Relaxed structures from a DFT study of interstitial F at the Σ5 (310)[001] symmetric tilt grain boundary in L12 Al3Sc

They can include metastable forms and reference structures, such as a clean host or a free molecule. Learned potentials proposed many of the starting structures, and made any amorphous part.

A periodic cell (Al132FSc44), relaxed in r2SCAN with the first 24 atoms held:
177
Lattice="8.1732 0 0 4.0866 12.923 0 0 0 29.1493" pbc="T T T"
Al 3.065 8.679 0.652
Al 7.152 8.679 0.652
Al 3.065 2.18 0.864
Al 7.152 2.18 0.864
Al 1.022 0.281 1.239
Al 5.108 0.281 1.239
Al 5.108 6.674 1.205
Al 9.195 6.674 1.205
Al 3.065 4.714 1.862
Al 7.152 4.714 1.862
Sc 7.152 11.267 1.947
Sc 11.238 11.267 1.947
Al 3.065 8.885 27.265
Al 7.152 8.885 27.265
Al 3.065 2.257 27.366
Al 7.152 2.257 27.366
Sc 5.108 10.694 28.375
Sc 9.195 10.694 28.375
Al 7.152 12.734 28.604
Al 11.238 12.734 28.604
Sc 5.108 3.984 28.725
Sc 9.195 3.984 28.725
Al 3.065 6.12 28.768
Al 7.152 6.12 28.768
Al 5.106 9.314 2.429
Al 9.193 9.314 2.43
Al 1.02 2.922 2.501
Al 5.106 2.922 2.501
Sc 3.06 7.361 3.213
Sc 7.147 7.361 3.214
Al 3.061 0.924 3.25
Al 7.147 0.925 3.251
Al 5.102 5.434 3.847
Al 9.189 5.434 3.847
Al 5.102 11.913 3.846
Al 9.19 11.913 3.846
Sc 3.059 3.524 4.531
Sc 7.145 3.525 4.532
Al 7.143 9.954 4.484
Al 11.23 9.954 4.484
Al 1.013 1.572 5.144
Al 5.101 1.572 5.144
Al 5.099 8.021 5.141
Al 9.186 8.021 5.141
Al 3.055 6.089 5.808
Al 7.141 6.089 5.808
Sc 7.14 12.553 5.779
Sc 11.227 12.552 5.779
Al 5.095 10.605 6.426
Al 9.183 10.606 6.428
Al 5.097 4.161 6.462
Al 9.184 4.161 6.462
Al 3.05 2.216 7.096
Al 7.138 2.213 7.101
Sc 3.051 8.665 7.099
Sc 7.137 8.665 7.099
Al 1.002 0.28 7.72
Al 5.094 0.28 7.719
Al 5.093 6.73 7.735
Al 9.181 6.731 7.735
Al 7.132 11.259 8.35
Sc 3.049 4.794 8.414
Sc 7.137 4.796 8.412
Al 11.219 11.254 8.36
Al 5.084 9.302 9.03
Al 9.177 9.3 9.032
Al 1.001 2.859 9.056
Al 5.093 2.859 9.053
Sc 3.039 0.917 9.643
Sc 7.131 0.905 9.665
Al 3.048 7.37 9.733
Al 7.135 7.366 9.73
Al 5.085 11.914 10.288
Al 9.165 11.912 10.274
Al 5.092 5.476 10.354
Al 9.18 5.479 10.354
Sc 7.115 9.966 10.87
Sc 11.219 9.969 10.911
Al 3.046 3.456 11.005
Al 7.134 3.452 11.006
Al 1 1.53 11.642
Al 5.081 1.542 11.625
Al 5.093 8.069 11.761
Al 9.174 8.073 11.757
Al 7.11 12.52 12.257
Al 11.202 12.494 12.304
Sc 3.056 6.035 12.354
Sc 7.142 6.028 12.354
Al 5.093 4.051 12.685
Al 9.179 4.053 12.685
Al 9.095 10.68 12.729
Al 5.119 10.676 12.789
Sc 7.137 2.226 13.79
Sc 3.032 2.26 13.787
Al 1.031 0.189 14.037
Al 5.032 0.244 13.996
Sc 3.079 8.922 14.124
Sc 7.168 8.878 14.126
Al 5.113 6.79 14.191
Al 9.202 6.782 14.191
F 10.823 11.019 15.006
Al 5.119 4.241 15.226
Al 9.203 4.239 15.23
Al 8.991 10.722 15.397
Al 5.271 10.714 15.46
Al 3.077 6.249 15.785
Al 7.162 6.253 15.785
Al 11.251 12.767 15.825
Al 7.163 12.701 15.862
Al 5.114 8.203 16.45
Al 9.243 8.221 16.439
Sc 1.039 1.677 16.533
Sc 5.12 1.666 16.525
Al 3.078 3.617 17.008
Al 7.164 3.612 17.008
Al 11.313 9.942 17.238
Al 7.156 9.986 17.161
Sc 5.126 5.555 17.799
Sc 9.212 5.564 17.795
Al 5.093 11.981 17.813
Al 9.238 11.99 17.81
Al 3.083 1.014 18.433
Al 7.167 1.029 18.438
Al 7.173 7.479 18.435
Al 3.092 7.471 18.475
Al 1.038 2.97 19.074
Al 5.12 2.968 19.072
Sc 9.213 9.394 19.131
Sc 5.143 9.379 19.172
Al 3.079 4.897 19.732
Al 7.168 4.896 19.731
Al 7.171 11.351 19.738
Al 11.258 11.34 19.753
Sc 1.04 0.369 20.366
Sc 5.124 0.369 20.365
Al 5.125 6.823 20.41
Al 9.211 6.831 20.404
Al 3.078 2.316 21.018
Al 7.165 2.317 21.016
Al 3.078 8.754 21.076
Al 7.172 8.759 21.067
Sc 5.12 4.257 21.69
Sc 9.207 4.258 21.69
Al 5.122 10.712 21.705
Al 9.21 10.709 21.696
Al 3.076 6.193 22.331
Al 7.164 6.191 22.332
Al 7.164 12.649 22.315
Al 11.251 12.646 22.315
Al 1.032 1.671 22.948
Al 5.118 1.67 22.947
Sc 5.123 8.128 23.012
Sc 9.204 8.129 23.013
Al 3.073 3.622 23.624
Al 7.16 3.622 23.624
Al 7.162 10.071 23.655
Al 11.248 10.07 23.654
Al 5.116 5.557 24.325
Al 9.203 5.557 24.326
Sc 5.117 12.025 24.256
Sc 9.204 12.025 24.256
Al 3.073 1.019 24.882
Al 7.159 1.019 24.882
Al 7.16 7.449 24.949
Al 3.073 7.45 24.948
Sc 1.027 2.96 25.489
Sc 5.113 2.959 25.488
Al 5.112 9.481 25.596
Al 9.199 9.482 25.596
Al 7.156 11.4 26.231
Al 11.242 11.4 26.23
Al 3.07 4.857 26.344
Al 7.157 4.856 26.344
Al 1.023 0.444 26.899
Al 5.11 0.444 26.899
Sc 5.111 6.897 26.947
Sc 9.198 6.897 26.947

A slab (Al132FSc44), relaxed in r2SCAN with the first 24 atoms held:
177
Lattice="8.1732 0 0 4.0866 12.923 0 0 0 42.1" pbc="T T F"
Al 3.065 2.261 19.645
Al 7.152 2.261 19.645
Al 3.065 8.894 19.55
Al 7.152 8.894 19.55
Sc 5.108 10.706 20.662
Sc 9.195 10.706 20.662
Al 7.152 12.741 20.888
Al 11.238 12.741 20.888
Sc 5.108 3.992 20.997
Sc 9.195 3.992 20.997
Al 3.065 6.126 21.046
Al 7.152 6.126 21.046
Al 3.065 8.679 22.084
Al 7.152 8.679 22.084
Al 3.065 2.187 22.296
Al 7.152 2.187 22.296
Al 5.108 6.667 22.637
Al 9.195 6.667 22.637
Al 1.022 0.276 22.675
Al 5.108 0.276 22.675
Al 3.065 4.716 23.289
Al 7.152 4.716 23.289
Sc 7.152 11.261 23.374
Sc 11.238 11.261 23.374
Al 9.195 6.827 6.449
Al 5.108 6.764 6.47
Sc 3.081 8.989 6.634
Sc 7.135 8.987 6.633
F 1.015 2.848 6.734
Al 5.104 4.312 7.493
Al 9.195 4.44 7.494
Al 5.112 10.819 7.571
Al 9.197 10.819 7.572
Al 3.088 6.347 8.15
Al 7.151 12.496 8.063
Al 11.242 12.494 8.063
Al 7.131 6.346 8.15
Sc 1.026 1.698 8.553
Sc 5.111 1.655 8.629
Al 9.192 8.248 8.761
Al 5.105 8.272 8.769
Al 3.106 3.666 9.332
Al 7.107 3.668 9.336
Al 7.154 10.042 9.41
Al 11.24 10.042 9.41
Al 5.109 11.998 10.045
Al 9.196 11.993 10.05
Sc 9.196 5.575 10.104
Sc 5.108 5.642 10.152
Al 3.058 1.014 10.6
Al 7.161 1.013 10.6
Al 3.061 7.522 10.753
Al 7.159 7.522 10.752
Al 1.024 2.96 11.304
Al 5.112 2.972 11.301
Sc 5.11 9.426 11.465
Sc 9.196 9.422 11.454
Al 3.061 4.895 12.011
Al 7.158 4.894 12.011
Al 7.153 11.377 11.992
Al 11.24 11.377 11.991
Sc 1.023 0.382 12.602
Sc 5.11 0.383 12.602
Al 5.11 6.847 12.71
Al 9.197 6.84 12.703
Al 3.062 2.326 13.259
Al 7.157 2.326 13.258
Al 3.062 8.79 13.361
Al 7.155 8.791 13.361
Sc 5.11 4.258 13.96
Sc 9.197 4.257 13.968
Al 5.11 10.739 13.973
Al 9.197 10.736 13.971
Al 3.066 6.201 14.621
Al 7.154 6.201 14.622
Al 7.152 12.671 14.572
Al 11.24 12.671 14.572
Al 1.023 1.681 15.213
Al 5.109 1.681 15.21
Sc 5.109 8.148 15.29
Sc 9.196 8.148 15.294
Al 3.066 3.628 15.896
Al 7.153 3.628 15.896
Al 7.153 10.089 15.929
Al 11.239 10.09 15.928
Sc 5.109 12.041 16.531
Sc 9.196 12.041 16.529
Al 5.109 5.566 16.607
Al 9.196 5.565 16.605
Al 3.065 1.032 17.15
Al 7.152 1.032 17.15
Al 3.066 7.461 17.228
Al 7.152 7.461 17.227
Sc 1.022 2.967 17.766
Sc 5.109 2.965 17.762
Al 5.109 9.494 17.877
Al 9.195 9.494 17.878
Al 7.153 11.413 18.508
Al 11.239 11.413 18.508
Al 3.067 4.864 18.621
Al 7.152 4.864 18.62
Al 1.022 0.453 19.177
Al 5.109 0.453 19.177
Sc 5.109 6.909 19.228
Sc 9.195 6.907 19.225
Al 1.021 2.923 23.929
Al 5.107 2.923 23.929
Al 5.109 9.308 23.863
Al 9.196 9.308 23.864
Sc 3.065 7.354 24.644
Sc 7.152 7.354 24.644
Al 3.064 0.915 24.686
Al 7.151 0.915 24.686
Al 5.108 5.429 25.287
Al 9.194 5.429 25.287
Al 5.109 11.903 25.281
Al 9.196 11.904 25.281
Al 7.152 9.945 25.919
Al 11.239 9.945 25.919
Sc 3.063 3.516 25.958
Sc 7.15 3.516 25.958
Al 1.02 1.564 26.587
Al 5.107 1.564 26.587
Al 5.108 8.012 26.576
Al 9.195 8.012 26.576
Al 3.064 6.079 27.248
Al 7.15 6.079 27.248
Sc 7.152 12.541 27.221
Sc 11.238 12.541 27.221
Al 5.107 4.146 27.904
Al 9.193 4.146 27.904
Al 5.108 10.597 27.869
Al 9.194 10.597 27.869
Al 3.064 2.208 28.544
Al 7.15 2.208 28.544
Sc 3.065 8.654 28.533
Sc 7.152 8.654 28.533
Al 1.022 0.277 29.17
Al 5.109 0.277 29.17
Al 5.108 6.727 29.181
Al 9.194 6.727 29.181
Al 7.152 11.25 29.813
Al 11.239 11.25 29.813
Sc 3.064 4.791 29.867
Sc 7.151 4.791 29.867
Al 1.022 2.849 30.499
Al 5.109 2.849 30.499
Al 5.108 9.301 30.47
Al 9.194 9.301 30.47
Sc 3.065 0.907 31.115
Sc 7.151 0.907 31.115
Al 3.064 7.376 31.182
Al 7.151 7.376 31.182
Al 5.109 11.906 31.744
Al 9.195 11.906 31.744
Al 5.108 5.422 31.834
Al 9.195 5.422 31.834
Sc 7.152 9.973 32.37
Sc 11.239 9.973 32.37
Al 3.064 3.471 32.479
Al 7.151 3.471 32.479
Al 1.022 1.52 33.118
Al 5.108 1.52 33.118
Al 5.107 8.034 33.091
Al 9.194 8.034 33.09
Sc 3.064 6.075 33.779
Sc 7.151 6.075 33.779
Al 7.152 12.476 33.857
Al 11.238 12.476 33.858
Al 5.108 4.102 34.297
Al 9.194 4.102 34.297
Al 5.11 10.725 34.256
Al 9.197 10.725 34.256
Sc 3.064 2.188 35.085
Sc 7.151 2.188 35.085
Al 1.02 0.212 35.594
Al 5.106 0.212 35.594

A slab (Al132FSc44), relaxed in r2SCAN with the first 24 atoms held:
177
Lattice="8.1732 0 0 4.0866 12.923 0 0 0 42.1" pbc="T T F"
Al 3.065 2.261 19.645
Al 7.152 2.261 19.645
Al 3.065 8.894 19.55
Al 7.152 8.894 19.55
Sc 5.108 10.706 20.662
Sc 9.195 10.706 20.662
Al 7.152 12.741 20.888
Al 11.238 12.741 20.888
Sc 5.108 3.992 20.997
Sc 9.195 3.992 20.997
Al 3.065 6.126 21.046
Al 7.152 6.126 21.046
Al 3.065 8.679 22.084
Al 7.152 8.679 22.084
Al 3.065 2.187 22.296
Al 7.152 2.187 22.296
Al 5.108 6.667 22.637
Al 9.195 6.667 22.637
Al 1.022 0.276 22.675
Al 5.108 0.276 22.675
Al 3.065 4.716 23.289
Al 7.152 4.716 23.289
Sc 7.152 11.261 23.374
Sc 11.238 11.261 23.374
F 10.03 10.395 5.782
Al 5.128 6.72 6.49
Al 9.188 6.711 6.508
Sc 3.094 8.904 6.581
Sc 7.097 8.942 6.662
Al 9.304 10.86 7.427
Al 5.129 4.287 7.487
Al 9.193 4.277 7.477
Al 5.093 10.797 7.605
Al 7.195 12.407 7.987
Al 3.081 6.313 8.172
Al 7.146 6.313 8.177
Al 11.275 12.55 8.164
Sc 1.069 1.631 8.614
Sc 5.098 1.624 8.601
Al 9.187 8.323 8.721
Al 5.105 8.242 8.783
Al 3.071 3.646 9.29
Al 7.158 3.63 9.283
Al 7.163 10.039 9.412
Al 11.216 10.056 9.382
Al 9.186 11.967 10.048
Sc 5.109 5.614 10.144
Sc 9.196 5.627 10.118
Al 5.113 11.986 10.067
Al 3.08 1.017 10.613
Al 7.15 1.019 10.612
Al 3.064 7.529 10.738
Al 7.149 7.526 10.749
Al 1.026 2.974 11.286
Al 5.115 2.969 11.289
Sc 5.103 9.425 11.461
Sc 9.193 9.421 11.458
Al 3.065 4.891 12.007
Al 7.157 4.89 12.006
Al 7.152 11.369 12.01
Al 11.235 11.382 11.989
Sc 1.024 0.39 12.604
Sc 5.106 0.385 12.607
Al 5.111 6.842 12.708
Al 9.196 6.842 12.697
Al 3.067 2.329 13.255
Al 7.154 2.328 13.26
Al 3.066 8.791 13.356
Al 7.148 8.787 13.363
Sc 5.112 4.256 13.967
Sc 9.196 4.257 13.963
Al 5.11 10.738 13.975
Al 9.195 10.737 13.977
Al 3.067 6.198 14.622
Al 7.152 6.2 14.621
Al 7.153 12.671 14.575
Al 11.238 12.67 14.571
Al 1.023 1.682 15.211
Al 5.107 1.681 15.21
Sc 5.108 8.145 15.293
Sc 9.197 8.146 15.286
Al 3.066 3.63 15.898
Al 7.154 3.631 15.899
Al 7.153 10.089 15.927
Al 11.239 10.089 15.93
Sc 5.11 12.041 16.53
Sc 9.196 12.042 16.533
Al 5.11 5.566 16.608
Al 9.195 5.567 16.606
Al 3.064 1.032 17.152
Al 7.152 1.033 17.151
Al 3.065 7.46 17.228
Al 7.152 7.46 17.227
Sc 1.023 2.966 17.764
Sc 5.109 2.965 17.764
Al 5.109 9.494 17.877
Al 9.196 9.494 17.877
Al 7.153 11.413 18.507
Al 11.239 11.413 18.507
Al 3.066 4.866 18.62
Al 7.152 4.865 18.621
Al 1.022 0.454 19.178
Al 5.109 0.453 19.178
Sc 5.109 6.91 19.226
Sc 9.195 6.909 19.226
Al 1.021 2.923 23.929
Al 5.107 2.923 23.929
Al 5.109 9.308 23.863
Al 9.196 9.308 23.864
Sc 3.065 7.354 24.644
Sc 7.152 7.354 24.644
Al 3.064 0.915 24.686
Al 7.151 0.915 24.686
Al 5.108 5.429 25.287
Al 9.194 5.429 25.287
Al 5.109 11.904 25.281
Al 9.196 11.904 25.281
Al 7.152 9.946 25.919
Al 11.239 9.945 25.919
Sc 3.063 3.516 25.958
Sc 7.15 3.516 25.958
Al 1.021 1.565 26.587
Al 5.107 1.565 26.587
Al 5.109 8.012 26.576
Al 9.195 8.012 26.576
Al 3.064 6.079 27.248
Al 7.15 6.079 27.248
Sc 7.152 12.541 27.221
Sc 11.239 12.541 27.221
Al 5.107 4.146 27.904
Al 9.194 4.146 27.904
Al 5.108 10.597 27.869
Al 9.195 10.597 27.869
Al 3.064 2.208 28.544
Al 7.15 2.208 28.544
Sc 3.065 8.655 28.533
Sc 7.152 8.655 28.533
Al 1.022 0.277 29.169
Al 5.109 0.277 29.169
Al 5.108 6.727 29.18
Al 9.194 6.727 29.18
Al 7.152 11.25 29.813
Al 11.239 11.25 29.813
Sc 3.064 4.791 29.867
Sc 7.151 4.791 29.867
Al 1.022 2.849 30.499
Al 5.109 2.849 30.499
Al 5.108 9.301 30.47
Al 9.195 9.301 30.47
Sc 3.065 0.907 31.114
Sc 7.152 0.907 31.114
Al 3.065 7.376 31.181
Al 7.151 7.376 31.181
Al 5.109 11.906 31.744
Al 9.195 11.906 31.744
Al 5.108 5.422 31.834
Al 9.195 5.422 31.834
Sc 7.152 9.973 32.37
Sc 11.239 9.973 32.37
Al 3.064 3.471 32.478
Al 7.151 3.471 32.478
Al 1.022 1.52 33.117
Al 5.109 1.52 33.117
Al 5.107 8.034 33.09
Al 9.194 8.034 33.09
Sc 3.064 6.075 33.779
Sc 7.151 6.075 33.779
Al 7.152 12.476 33.857
Al 11.238 12.476 33.857
Al 5.108 4.102 34.297
Al 9.195 4.102 34.297
Al 5.11 10.725 34.255
Al 9.197 10.725 34.255
Sc 3.064 2.188 35.085
Sc 7.151 2.188 35.085
Al 1.02 0.212 35.593
Al 5.106 0.212 35.593

A slab (Al132FSc44), relaxed in r2SCAN with the first 24 atoms held:
177
Lattice="8.1732 0 0 4.0866 12.923 0 0 0 42.1" pbc="T T F"
Al 3.065 2.261 19.645
Al 7.152 2.261 19.645
Al 3.065 8.894 19.55
Al 7.152 8.894 19.55
Sc 5.108 10.706 20.662
Sc 9.195 10.706 20.662
Al 7.152 12.741 20.888
Al 11.238 12.741 20.888
Sc 5.108 3.992 20.997
Sc 9.195 3.992 20.997
Al 3.065 6.126 21.046
Al 7.152 6.126 21.046
Al 3.065 8.679 22.084
Al 7.152 8.679 22.084
Al 3.065 2.187 22.296
Al 7.152 2.187 22.296
Al 5.108 6.667 22.637
Al 9.195 6.667 22.637
Al 1.022 0.276 22.675
Al 5.108 0.276 22.675
Al 3.065 4.716 23.289
Al 7.152 4.716 23.289
Sc 7.152 11.261 23.374
Sc 11.238 11.261 23.374
Al 5.108 6.75 6.495
Al 9.195 6.75 6.495
Sc 3.064 8.952 6.646
Sc 7.151 8.952 6.646
Al 5.105 4.301 7.476
Al 9.191 4.301 7.476
Al 5.11 10.807 7.561
Al 9.197 10.807 7.561
Al 7.153 12.478 8.048
Al 11.239 12.478 8.048
Al 3.066 6.316 8.169
Al 7.153 6.316 8.169
Sc 1.024 1.638 8.607
Sc 5.111 1.638 8.608
Al 5.105 8.257 8.775
Al 9.192 8.257 8.775
Al 3.063 3.639 9.278
Al 7.15 3.639 9.278
Al 7.153 10.036 9.412
Al 11.239 10.037 9.412
Al 5.109 11.981 10.047
Al 9.196 11.981 10.047
Sc 5.109 5.611 10.135
Sc 9.195 5.611 10.135
Al 3.066 1.012 10.6
Al 7.152 1.012 10.6
Al 3.066 7.519 10.752
Al 7.153 7.519 10.752
Al 1.024 2.969 11.285
Al 5.111 2.969 11.285
Sc 5.109 9.42 11.467
Sc 9.196 9.42 11.468
Al 3.066 4.885 12.009
Al 7.153 4.885 12.009
Al 7.153 11.374 11.992
Al 11.239 11.374 11.992
Sc 1.023 0.382 12.596
Sc 5.11 0.382 12.596
Al 5.11 6.838 12.707
Al 9.196 6.838 12.707
Al 3.066 2.324 13.254
Al 7.153 2.324 13.254
Al 3.065 8.787 13.364
Al 7.151 8.787 13.364
Sc 5.109 4.253 13.965
Sc 9.196 4.253 13.965
Al 5.11 10.738 13.974
Al 9.197 10.738 13.974
Al 3.067 6.196 14.622
Al 7.153 6.196 14.622
Al 7.153 12.67 14.571
Al 11.24 12.67 14.571
Al 1.022 1.68 15.209
Al 5.109 1.68 15.209
Sc 5.109 8.145 15.291
Sc 9.196 8.145 15.291
Al 3.066 3.627 15.897
Al 7.153 3.627 15.897
Al 7.152 10.089 15.929
Al 11.239 10.089 15.929
Sc 5.109 12.04 16.53
Sc 9.196 12.041 16.53
Al 5.109 5.564 16.607
Al 9.195 5.564 16.608
Al 3.065 1.031 17.149
Al 7.152 1.031 17.149
Al 3.065 7.459 17.228
Al 7.152 7.459 17.228
Sc 1.022 2.965 17.763
Sc 5.109 2.965 17.763
Al 5.109 9.494 17.878
Al 9.196 9.494 17.878
Al 7.153 11.413 18.507
Al 11.24 11.413 18.507
Al 3.066 4.864 18.621
Al 7.153 4.864 18.621
Al 1.022 0.452 19.176
Al 5.109 0.453 19.176
Sc 5.109 6.909 19.226
Sc 9.195 6.909 19.227
Al 1.021 2.921 23.93
Al 5.107 2.921 23.928
Al 5.109 9.308 23.863
Al 9.196 9.309 23.864
Sc 3.066 7.355 24.643
Sc 7.151 7.355 24.643
Al 3.065 0.915 24.686
Al 7.152 0.915 24.686
Al 5.108 5.43 25.283
Al 9.195 5.431 25.283
Al 5.109 11.905 25.281
Al 9.196 11.904 25.283
Al 7.154 9.947 25.919
Al 11.239 9.947 25.919
Sc 3.064 3.516 25.956
Sc 7.149 3.516 25.955
Al 1.021 1.566 26.586
Al 5.109 1.563 26.585
Al 5.109 8.014 26.574
Al 9.196 8.014 26.575
Al 3.064 6.081 27.243
Al 7.15 6.081 27.244
Sc 7.151 12.542 27.226
Sc 11.242 12.541 27.225
Al 5.106 4.146 27.898
Al 9.193 4.147 27.898
Al 5.108 10.597 27.869
Al 9.196 10.597 27.869
Al 3.064 2.21 28.539
Al 7.15 2.208 28.541
Sc 3.068 8.657 28.534
Sc 7.151 8.657 28.534
Al 1.02 0.279 29.174
Al 5.112 0.277 29.17
Al 5.106 6.726 29.174
Al 9.194 6.726 29.172
Al 7.157 11.248 29.814
Al 11.241 11.251 29.821
Sc 3.062 4.791 29.858
Sc 7.147 4.791 29.857
Al 5.104 2.847 30.491
Al 1.019 2.856 30.483
Al 5.107 9.294 30.473
Al 9.199 9.297 30.466
Sc 3.061 0.911 31.102
Sc 7.155 0.909 31.124
Al 3.062 7.37 31.176
Al 7.151 7.365 31.173
Al 9.196 11.896 31.736
Al 5.102 5.42 31.824
Al 9.192 5.407 31.83
Al 5.12 11.902 31.784
Sc 7.16 9.947 32.354
Sc 11.238 9.962 32.376
Al 3.054 3.469 32.477
Al 7.136 3.485 32.452
Al 5.083 1.517 33.095
Al 1.018 1.576 33.095
Al 5.106 8.014 33.081
Al 9.194 8.017 33.079
Sc 3.061 6.068 33.772
Sc 7.143 6.074 33.775
Al 7.196 12.446 33.791
Al 11.171 12.46 33.82
Al 5.087 4.1 34.289
Al 9.181 4.106 34.298
Al 5.134 10.619 34.279
Al 9.183 10.678 34.267
Sc 7.072 2.206 35.007
Sc 3.036 2.13 35.129
Al 1.028 0.085 35.396
Al 5.128 0.177 35.575
F 1.749 1.161 36.62

A slab (Al132FSc44), relaxed in r2SCAN with the first 24 atoms held:
177
Lattice="8.1732 0 0 4.0866 12.923 0 0 0 42.1" pbc="T T F"
Al 3.065 2.261 19.645
Al 7.152 2.261 19.645
Al 3.065 8.894 19.55
Al 7.152 8.894 19.55
Sc 5.108 10.706 20.662
Sc 9.195 10.706 20.662
Al 7.152 12.741 20.888
Al 11.238 12.741 20.888
Sc 5.108 3.992 20.997
Sc 9.195 3.992 20.997
Al 3.065 6.126 21.046
Al 7.152 6.126 21.046
Al 3.065 8.679 22.084
Al 7.152 8.679 22.084
Al 3.065 2.187 22.296
Al 7.152 2.187 22.296
Al 5.108 6.667 22.637
Al 9.195 6.667 22.637
Al 1.022 0.276 22.675
Al 5.108 0.276 22.675
Al 3.065 4.716 23.289
Al 7.152 4.716 23.289
Sc 7.152 11.261 23.374
Sc 11.238 11.261 23.374
Al 5.108 6.75 6.496
Al 9.195 6.75 6.495
Sc 3.064 8.952 6.648
Sc 7.151 8.951 6.648
Al 5.105 4.301 7.476
Al 9.192 4.301 7.476
Al 5.11 10.807 7.56
Al 9.197 10.806 7.56
Al 7.153 12.478 8.049
Al 11.239 12.478 8.049
Al 3.066 6.316 8.17
Al 7.153 6.316 8.17
Sc 1.024 1.638 8.607
Sc 5.111 1.639 8.608
Al 5.105 8.257 8.776
Al 9.192 8.257 8.775
Al 3.063 3.64 9.277
Al 7.15 3.64 9.277
Al 7.153 10.037 9.413
Al 11.239 10.037 9.413
Al 5.109 11.981 10.047
Al 9.196 11.981 10.047
Sc 5.109 5.611 10.134
Sc 9.195 5.611 10.135
Al 3.066 1.012 10.6
Al 7.152 1.012 10.6
Al 3.066 7.519 10.752
Al 7.153 7.519 10.752
Al 1.024 2.969 11.285
Al 5.111 2.969 11.285
Sc 5.109 9.42 11.468
Sc 9.196 9.42 11.468
Al 3.066 4.885 12.008
Al 7.153 4.885 12.008
Al 7.153 11.374 11.992
Al 11.239 11.374 11.992
Sc 1.023 0.382 12.596
Sc 5.109 0.382 12.596
Al 5.11 6.838 12.707
Al 9.196 6.838 12.707
Al 3.066 2.324 13.254
Al 7.153 2.324 13.254
Al 3.065 8.787 13.364
Al 7.151 8.787 13.364
Sc 5.109 4.253 13.965
Sc 9.196 4.253 13.965
Al 5.11 10.739 13.975
Al 9.197 10.739 13.975
Al 3.067 6.196 14.622
Al 7.153 6.196 14.622
Al 7.153 12.67 14.571
Al 11.24 12.67 14.571
Al 1.022 1.68 15.209
Al 5.109 1.68 15.209
Sc 5.109 8.145 15.291
Sc 9.196 8.145 15.291
Al 3.066 3.628 15.897
Al 7.153 3.628 15.897
Al 7.153 10.089 15.929
Al 11.239 10.089 15.929
Sc 5.109 12.041 16.53
Sc 9.196 12.041 16.53
Al 5.109 5.565 16.607
Al 9.196 5.565 16.607
Al 3.065 1.032 17.149
Al 7.152 1.032 17.149
Al 3.065 7.459 17.228
Al 7.152 7.46 17.228
Sc 1.022 2.965 17.763
Sc 5.109 2.965 17.763
Al 5.109 9.494 17.878
Al 9.196 9.494 17.878
Al 7.153 11.413 18.507
Al 11.239 11.413 18.507
Al 3.066 4.864 18.621
Al 7.153 4.865 18.621
Al 1.022 0.453 19.177
Al 5.109 0.453 19.177
Sc 5.109 6.909 19.226
Sc 9.195 6.909 19.226
Al 1.021 2.924 23.929
Al 5.107 2.924 23.929
Al 5.109 9.307 23.864
Al 9.196 9.307 23.864
Sc 3.065 7.353 24.644
Sc 7.151 7.352 24.643
Al 3.064 0.915 24.688
Al 7.151 0.914 24.687
Al 5.107 5.429 25.289
Al 9.195 5.429 25.289
Al 5.109 11.903 25.282
Al 9.195 11.903 25.282
Al 7.152 9.945 25.919
Al 11.238 9.945 25.919
Sc 3.063 3.515 25.96
Sc 7.15 3.515 25.956
Al 1.02 1.564 26.59
Al 5.107 1.564 26.59
Al 5.108 8.011 26.575
Al 9.195 8.011 26.575
Al 3.064 6.076 27.249
Al 7.15 6.076 27.248
Sc 7.152 12.541 27.223
Sc 11.238 12.54 27.222
Al 5.107 4.143 27.905
Al 9.193 4.143 27.905
Al 5.107 10.597 27.869
Al 9.195 10.597 27.869
Al 7.151 2.207 28.545
Sc 3.065 8.65 28.53
Sc 7.152 8.652 28.531
Al 3.064 2.207 28.551
Al 1.022 0.279 29.172
Al 5.108 0.278 29.172
Al 5.108 6.724 29.183
Al 9.194 6.724 29.182
Al 7.152 11.25 29.812
Al 11.239 11.25 29.807
Sc 3.065 4.788 29.871
Sc 7.151 4.785 29.866
Al 1.025 2.848 30.513
Al 5.106 2.848 30.514
Al 5.108 9.3 30.466
Al 9.194 9.3 30.465
Sc 3.065 0.906 31.118
Sc 7.151 0.91 31.11
Al 3.064 7.374 31.182
Al 7.151 7.373 31.179
Al 5.109 11.915 31.749
Al 9.194 11.915 31.75
Al 5.107 5.416 31.837
Al 9.195 5.416 31.836
Sc 7.152 9.976 32.366
Sc 11.238 9.978 32.359
Al 3.065 3.457 32.534
Al 7.151 3.466 32.483
Al 5.107 8.038 33.08
Al 9.193 8.038 33.08
Al 1.043 1.531 33.159
Al 5.089 1.531 33.16
Sc 3.064 6.084 33.791
Sc 7.15 6.083 33.783
Al 11.237 12.486 33.815
Al 7.151 12.49 33.904
Al 5.111 10.727 34.246
Al 9.195 10.729 34.246
Al 5.13 4.122 34.285
Al 9.172 4.123 34.282
Sc 7.152 2.189 35.11
Sc 3.063 2.285 35.446
Al 0.953 0.169 35.605
Al 5.172 0.173 35.606
F 3.054 2.97 37.151
